Relaxed structures: Fm-3m Ag(110) on Cc Cu2GeSe3(010)

4 cells of Ag(110) on 1 of Cu2GeSe3(010), with [1-11] along [100]; the film is strained by −3.6% and −4.5% in the plane and +5.0% along its normal. The learned potential PET-MAD placed the film on the substrate, for up to three pairs of terminations. DFT then relaxed up to 6 Å on each side of the interface, with the rest of the substrate held and the rest of the film rigid, and the same atoms of each slab alone.

The interface (Ag32Cu16Ge8Se24), relaxed in r2SCAN+rVV10:
80
Lattice="6.7544 0 0 2.2289 6.4211 0 0 0 48" pbc="T T F"
Se 4.342 0.842 6.738
Se 2.066 3.983 6.833
Ge 4.053 3.005 7.503
Cu 8.474 6.187 7.63
Cu 3.401 0.118 8.832
Cu 7.79 3.293 8.909
Se 5.524 4.112 8.941
Se 1.08 0.874 8.977
Ge 6.646 0.155 10.878
Se 4.372 0.816 10.918
Cu 4.47 3.204 10.904
Se 2.186 4.075 10.902
Cu 3.364 0 12.915
Se 1.094 0.86 12.907
Ge 7.739 3.352 12.932
Se 5.472 4.036 12.905
Cu 6.667 0.034 14.821
Se 2.169 4.075 14.849
Se 4.432 0.865 14.861
Cu 4.404 3.244 14.889
Ge 3.247 0.141 16.779
Se 0.981 0.826 16.805
Cu 7.855 3.211 16.795
Se 5.585 4.07 16.803
Cu 6.741 0 18.806
Se 4.471 0.86 18.798
Ge 4.362 3.352 18.823
Se 2.095 4.036 18.797
Cu 3.29 0.034 20.713
Se 5.546 4.075 20.74
Se 1.054 0.865 20.753
Cu 7.782 3.244 20.78
Ge 6.624 0.141 22.67
Se 4.358 0.826 22.696
Cu 4.478 3.211 22.687
Se 2.208 4.07 22.695
Se 5.485 4.061 24.642
Cu 3.367 0.014 24.71
Se 1.102 0.849 24.679
Ge 7.741 3.349 24.729
Cu 4.365 3.188 26.524
Cu 8.81 6.412 26.503
Se 4.402 0.849 26.661
Se 2.162 4.05 26.683
Cu 7.543 3.08 28.419
Se 1.037 0.743 28.457
Se 5.433 4.104 28.48
Ge 3.467 0.169 28.804
Ag 2.249 1.832 30.721
Ag 6.862 4.868 30.726
Ag 0.044 0.094 30.764
Ag 4.505 3.346 30.773
Ag 4.523 0.913 32.183
Ag 6.781 2.525 32.268
Ag 2.279 4.138 32.275
Ag 4.531 5.747 32.26
Ag 6.778 0.128 33.723
Ag 2.288 1.72 33.742
Ag 4.532 3.315 33.727
Ag 6.771 4.942 33.743
Ag 4.534 0.919 35.265
Ag 6.784 2.527 35.261
Ag 2.274 4.132 35.268
Ag 4.511 5.733 35.25
Ag 6.788 0.117 36.776
Ag 2.28 1.722 36.776
Ag 4.525 3.328 36.776
Ag 6.771 4.933 36.776
Ag 4.538 0.923 38.282
Ag 6.783 2.529 38.282
Ag 2.275 4.134 38.282
Ag 4.521 5.739 38.282
Ag 6.788 0.119 39.831
Ag 2.279 1.724 39.831
Ag 4.525 3.33 39.831
Ag 6.771 4.935 39.831
Ag 4.532 0.922 41.276
Ag 6.778 2.528 41.276
Ag 2.27 4.133 41.276
Ag 4.516 5.738 41.276

The strained slab of Fm-3m Ag(110) alone (Ag32), relaxed in r2SCAN+rVV10:
32
Lattice="6.7544 0 0 2.2289 6.4211 0 0 0 24" pbc="T T F"
Ag 6.789 0.118 6.74
Ag 2.28 1.724 6.74
Ag 4.526 3.329 6.74
Ag 6.772 4.934 6.74
Ag 4.535 0.92 8.186
Ag 6.781 2.525 8.186
Ag 2.273 4.13 8.186
Ag 4.519 5.735 8.186
Ag 6.791 0.116 9.734
Ag 2.282 1.721 9.734
Ag 4.528 3.326 9.734
Ag 6.774 4.932 9.734
Ag 4.536 0.917 11.24
Ag 6.782 2.522 11.24
Ag 2.273 4.127 11.24
Ag 4.519 5.733 11.24
Ag 6.789 0.113 12.76
Ag 2.28 1.718 12.76
Ag 4.526 3.323 12.76
Ag 6.772 4.928 12.76
Ag 4.538 0.919 14.266
Ag 6.784 2.524 14.266
Ag 2.276 4.129 14.266
Ag 4.522 5.735 14.266
Ag 6.789 0.115 15.815
Ag 2.28 1.72 15.815
Ag 4.526 3.325 15.815
Ag 6.772 4.931 15.815
Ag 4.533 0.918 17.26
Ag 6.779 2.523 17.26
Ag 2.271 4.129 17.26
Ag 4.516 5.734 17.26
